Relaxed surfaces of BaPtSi3 (I4mm)

Miller indices refer to the conventional cell with roughly a = 4.4 Å, c = 10.1 Å. A slab's termination, or an adsorbate's site, needn't be the most stable one. Unless it was free, the lattice is the bulk crystal's, which may come from another functional.

A (110) slab (10 Ba, 10 Pt and 30 Si atoms), relaxed in r2SCAN:
50
Lattice="6.2557 0 0 0 10.081 0 0 0 31.4392" pbc="T T F"
Si 1.231 7.497 8.356
Si 5.024 7.497 8.356
Ba 0 4.608 9.112
Ba 3.128 0.138 9.168
Pt 3.128 6.462 9.484
Si 0 9.139 9.528
Si 3.128 4.015 9.681
Pt 0 1.381 9.929
Si 1.528 7.635 10.989
Si 4.728 7.635 10.989
Si 1.659 2.662 11.056
Si 4.597 2.662 11.056
Si 3.128 9.013 12.418
Si 0 4.054 12.522
Pt 0 6.556 12.544
Pt 3.128 1.513 12.578
Ba 0 0.015 12.668
Ba 3.128 5.117 12.684
Si 1.571 2.602 14.148
Si 4.685 2.602 14.148
Si 1.546 7.607 14.167
Si 4.71 7.607 14.167
Pt 0 1.538 15.706
Si 3.128 3.955 15.717
Pt 3.128 6.579 15.733
Si 0 8.995 15.722
Ba 3.128 10.079 15.684
Ba 0 5.039 15.756
Si 1.582 2.566 17.273
Si 4.674 2.566 17.273
Si 1.557 7.642 17.291
Si 4.699 7.642 17.291
Ba 0 0.076 18.755
Ba 3.128 5.055 18.772
Pt 3.128 1.515 18.895
Pt 0 6.554 18.861
Si 3.128 9.094 18.917
Si 0 3.972 19.021
Si 1.6 2.594 20.45
Si 4.656 2.594 20.45
Si 1.469 7.702 20.383
Si 4.787 7.702 20.383
Pt 3.128 6.421 21.511
Si 0 9.056 21.758
Si 3.128 4.099 21.911
Pt 0 1.422 21.955
Ba 0 5.178 22.271
Ba 3.128 9.648 22.328
Si 1.897 2.457 23.083
Si 4.359 2.457 23.083

A (110) slab (5 Ba, 5 Pt and 15 Si atoms), relaxed in r2SCAN with the first 10 atoms held:
25
Lattice="5.9321 0 0 -2.6336 5.3154 0 0 0 29.8753" pbc="T T F"
Si 2.919 0.029 12.592
Si 4.568 2.687 12.592
Si 2.571 2.086 14.156
Pt 0.377 3.447 14.156
Ba -2.632 5.315 14.156
Si 2.919 0.029 15.72
Si 4.568 2.687 15.72
Pt 4.66 0.789 17.284
Ba 1.651 2.657 17.284
Si -1.712 4.744 17.284
Ba -2.615 5.304 7.685
Si 2.607 2.063 8.037
Pt 0.583 3.32 8.268
Si 2.929 0.082 9.424
Si 4.526 2.655 9.424
Si -1.747 4.765 10.935
Pt 4.655 0.793 11.001
Ba 1.637 2.665 11.12
Si 2.961 0.098 18.859
Si 4.526 2.619 18.859
Si 2.42 2.179 20.361
Pt 0.368 3.453 20.389
Ba -2.467 5.212 20.459
Si 3.196 0.28 21.527
Si 4.467 2.327 21.527

A (103) slab (6 Ba, 6 Pt and 18 Si atoms), relaxed in r2SCAN with the first 10 atoms held:
30
Lattice="4.4234 0 0 -2.2117 8.3326 0 0 0 30.5169" pbc="T T F"
Si 0 2.779 13.252
Si 0 0.183 13.49
Ba 0 6.099 13.966
Pt 2.212 3.431 14.11
Si 2.212 1.018 14.589
Si 2.212 7.589 15.927
Si 2.212 4.993 16.166
Ba 0 2.577 16.642
Pt 0 8.241 16.786
Si 0 5.828 17.265
Si 2.212 1.379 8.12
Si 0 7.365 8.197
Ba 2.212 4.804 8.388
Pt 0 2.122 8.957
Si 2.212 8.062 9.213
Si 0 6.319 10.556
Si 0 3.781 10.746
Ba 2.212 1.285 11.35
Pt 2.212 6.95 11.419
Si 2.212 4.541 11.881
Si 2.212 4.014 18.71
Si 2.212 1.45 18.856
Ba 2.212 7.382 19.221
Pt 0 4.748 19.529
Si 0 2.36 19.903
Si 2.212 0.503 21.303
Si 0 6.356 21.412
Pt 0 1.106 21.929
Ba 2.212 3.852 22.199
Si 2.212 7.159 22.627

A (100) slab (6 Ba, 6 Pt and 18 Si atoms), relaxed in r2SCAN:
30
Lattice="4.4234 0 0 0 10.081 0 0 0 26.8586" pbc="T T F"
Ba 2.212 5.01 7.692
Si 0 2.406 7.883
Si 2.212 1.086 8.012
Si 0 7.616 8.081
Pt 2.212 8.694 8.135
Si 0 6.074 10.036
Si 2.212 2.497 10.08
Pt 0 3.556 10.076
Si 2.212 7.438 10.12
Ba 0 0.028 10.217
Si 0 2.475 12.312
Ba 2.212 5.024 12.308
Pt 2.212 8.539 12.319
Si 2.212 1.084 12.352
Si 0 7.476 12.35
Si 2.212 2.435 14.508
Pt 0 3.499 14.539
Si 0 6.125 14.507
Si 2.212 7.515 14.547
Ba 0 10.065 14.551
Ba 2.212 5.068 16.641
Si 0 2.397 16.738
Si 2.212 1.034 16.822
Si 0 7.538 16.779
Pt 2.212 8.597 16.782
Pt 0 3.653 18.724
Si 2.212 2.576 18.778
Si 0 6.126 18.846
Si 2.212 7.447 18.976
Ba 0 10.051 19.167

A (001) slab (6 Ba, 6 Pt and 18 Si atoms), relaxed in r2SCAN with the first 12 atoms held:
30
Lattice="6.2557 0 0 0 6.2557 0 0 0 30.9215" pbc="T T F"
Ba 3.128 0 12.94
Ba 0 3.128 12.94
Si 0 0 14.023
Si 3.128 3.128 14.023
Si 1.564 1.564 15.404
Si 4.692 1.564 15.404
Si 1.564 4.692 15.404
Si 4.692 4.692 15.404
Pt 3.128 0 16.482
Pt 0 3.128 16.482
Ba 0 0 17.981
Ba 3.128 3.128 17.981
Ba 0 0 7.937
Si 3.128 0 9.175
Si 0 3.128 9.173
Si 1.593 1.594 10.393
Si 4.663 1.594 10.393
Si 1.593 4.662 10.393
Si 4.663 4.662 10.393
Pt 0 0 11.464
Pt 3.128 3.128 11.501
Si 3.128 0 19.053
Si 0 3.128 19.116
Si 1.646 1.482 20.513
Si 4.61 1.482 20.513
Si 1.646 4.774 20.513
Si 4.61 4.774 20.513
Pt 0 0 21.371
Pt 3.128 3.128 21.37
Ba 0 3.128 22.86

A (112) slab (6 Ba, 6 Pt and 18 Si atoms), relaxed in r2SCAN with the first 10 atoms held:
30
Lattice="5.9321 0 0 0 6.2557 0 0 0 30.45" pbc="T T F"
Pt 5.644 0 13.215
Si 3.904 1.564 13.976
Ba 0.986 3.128 14.006
Si 3.904 4.692 13.976
Si 1.906 0 14.577
Pt 3.995 3.128 15.873
Si 2.254 1.564 16.634
Si 2.254 4.692 16.634
Ba 5.269 0 16.664
Si 0.257 3.128 17.235
Pt 2.932 0 8.358
Ba 4.149 3.128 8.392
Si 1.082 1.389 8.83
Si 1.082 4.867 8.83
Si 5.113 0 9.261
Pt 1.322 3.128 10.526
Si 5.509 1.582 11.306
Si 5.509 4.674 11.306
Ba 2.625 0 11.468
Si 3.567 3.128 11.797
Pt 2.314 0 18.558
Ba 3.624 3.128 19.171
Si 0.59 1.505 19.366
Si 0.59 4.751 19.366
Si 4.418 0 19.961
Pt 0.776 3.128 21.205
Si 4.871 1.667 21.849
Si 4.871 4.588 21.849
Ba 1.95 0 22.324
Si 2.985 3.128 22.26
